Relaxed structures: C2/c Bi2Se3O10(100) on Ibam Ba2ZnSb2(011)

2 cells of Bi2Se3O10(100) on 2 of Ba2ZnSb2(011), with [010] along [100]; the film is strained by −1.6% and −2.9% in the plane and +1.8% along its normal. The learned potential PET-MAD placed the film on the substrate, for up to three pairs of terminations. DFT then relaxed up to 6 Å on each side of the interface, with the rest of the substrate held and the rest of the film rigid, and the same atoms of each slab alone.

The strained slab of C2/c Bi2Se3O10(100) alone (24 Bi, 120 O and 36 Se atoms), relaxed in r2SCAN+rVV10:
180
Lattice="7.2047 0 0 0 15.7941 0 0 0 38.4" pbc="T T F"
O 6.28 13.911 7.349
O 6.245 6.06 7.383
O 1.446 5.054 8.324
O 1.466 12.919 8.34
Se 7.043 5.142 8.416
Se 7.061 13.014 8.412
O 6.332 3.635 8.702
O 6.344 11.513 8.716
O 1.64 1.088 10.031
O 6.705 5.755 10.039
O 1.657 8.982 10.038
O 6.704 13.656 10.019
Se 2.274 2.654 10.088
Se 3.393 6.628 10.072
Se 2.286 10.55 10.09
Se 3.392 14.524 10.074
O 3.877 5.018 10.233
O 3.881 12.916 10.237
Bi 5.689 3.897 10.917
Bi 5.695 11.798 10.925
O 4.548 7.519 10.967
O 4.547 15.417 10.968
O 1.155 3.462 11.131
O 1.165 11.353 11.135
Bi 0.204 7.649 11.25
Bi 0.199 15.542 11.246
O 3.565 2.501 11.255
O 2.17 6.591 11.344
O 3.579 10.4 11.257
O 2.168 14.488 11.343
O 5.889 1.798 12.61
O 5.893 9.695 12.613
O 0.154 5.755 12.726
O 0.144 13.642 12.717
Bi 3.93 0.688 12.912
O 4.893 4.922 12.898
Bi 3.932 8.585 12.911
O 4.883 12.817 12.909
O 1.133 0.929 12.973
Bi 2.02 4.527 12.961
O 1.136 8.826 12.978
Bi 2.02 12.423 12.965
O 5.71 7.352 13.613
O 5.71 15.248 13.613
O 0.321 3.358 13.83
O 0.323 11.252 13.837
Se 7.117 1.719 13.886
Se 6.013 5.703 13.885
Se 7.119 9.614 13.891
Se 6.009 13.598 13.887
O 2.96 2.762 14.324
O 3.108 6.706 14.333
O 2.96 10.659 14.324
O 3.108 14.603 14.333
O 4.773 1.328 15.418
O 1.284 5.28 15.425
O 4.773 9.225 15.418
O 1.284 13.178 15.425
Se 3.872 2.668 15.7
Se 2.19 6.617 15.706
Se 3.872 10.565 15.7
Se 2.19 14.514 15.706
O 1.283 0.057 15.985
O 4.786 4 15.985
O 1.283 7.954 15.985
O 4.786 11.897 15.985
O 2.947 2.582 17.068
O 3.107 6.534 17.08
O 2.947 10.479 17.068
O 3.107 14.431 17.08
Se 7.184 3.672 17.527
Se 6.075 7.622 17.533
Se 7.184 11.569 17.527
Se 6.075 15.519 17.533
O 0.338 2.029 17.576
O 5.717 5.978 17.576
O 0.338 9.926 17.576
O 5.717 13.875 17.576
Bi 2.036 0.806 18.433
Bi 4.02 4.756 18.431
Bi 2.036 8.703 18.433
Bi 4.02 12.653 18.431
O 4.86 0.442 18.519
O 1.192 4.392 18.513
O 4.86 8.339 18.519
O 1.192 12.289 18.513
O 5.939 3.606 18.779
O 0.117 7.552 18.783
O 5.939 11.503 18.779
O 0.117 15.449 18.783
O 3.717 2.699 20.012
O 2.334 6.644 20.018
O 3.717 10.596 20.012
O 2.334 14.541 20.018
O 1.258 1.91 20.281
O 4.788 5.856 20.283
O 1.258 9.807 20.281
O 4.788 13.753 20.283
Bi 5.637 1.549 20.362
Bi 0.417 5.49 20.366
Bi 5.637 9.446 20.362
Bi 0.417 13.387 20.366
O 3.948 0.32 21.228
O 2.115 4.269 21.225
O 3.948 8.217 21.228
O 2.115 12.166 21.225
Se 2.473 2.625 21.266
Se 3.579 6.577 21.271
Se 2.473 10.522 21.266
Se 3.579 14.474 21.271
O 6.71 3.717 21.728
O 6.562 7.67 21.72
O 6.71 11.614 21.728
O 6.562 15.567 21.72
O 4.887 2.291 22.82
O 1.171 6.236 22.813
O 4.887 10.188 22.82
O 1.171 14.133 22.813
Se 5.793 3.627 23.101
Se 0.27 7.576 23.096
Se 5.793 11.524 23.101
Se 0.27 15.473 23.096
O 1.183 1.01 23.381
O 4.886 4.964 23.38
O 1.183 8.908 23.381
O 4.886 12.861 23.38
O 6.709 3.545 24.475
O 6.549 7.49 24.464
O 6.709 11.442 24.475
O 6.549 15.387 24.464
Se 3.599 0.556 24.977
O 2.174 2.901 24.974
Se 2.56 4.558 24.985
Se 3.599 8.453 24.977
O 2.174 10.798 24.974
Se 2.56 12.455 24.985
O 4.028 6.853 25.261
O 4.028 14.75 25.261
Bi 0.466 1.754 25.794
Bi 0.466 9.651 25.794
Bi 5.807 5.605 25.91
Bi 5.807 13.502 25.91
O 2.22 0.428 26.012
O 4.672 1.435 26.026
O 1.366 5.247 25.956
O 2.22 8.325 26.012
O 4.672 9.332 26.026
O 1.366 13.145 25.956
O 3.857 4.408 26.192
O 3.857 12.305 26.192
O 6.242 3.67 27.461
O 0.243 7.4 27.484
O 6.242 11.567 27.461
O 0.243 15.297 27.484
O 1.419 2.7 27.641
O 1.419 10.597 27.641
Bi 4.142 2.512 27.806
Bi 4.142 10.409 27.806
Bi 2.205 6.488 27.853
O 5.076 6.546 27.891
Bi 2.205 14.385 27.853
O 5.076 14.443 27.891
O 5.881 1.219 28.494
O 5.881 9.117 28.494
O 3.169 0.663 28.591
O 3.169 8.56 28.591
Se 0.275 3.42 28.705
Se 0.275 11.317 28.705
Se 6.223 7.474 28.762
Se 6.223 15.371 28.762
O 0.88 4.959 28.911
O 0.88 12.856 28.911
O 1.684 7.202 30.064
O 1.684 15.099 30.064
Se 2.756 0.571 30.278
Se 2.756 8.469 30.278
O 2.069 1.99 30.637
O 2.069 9.887 30.637
O 4.092 0.163 31.075
O 4.092 8.06 31.075
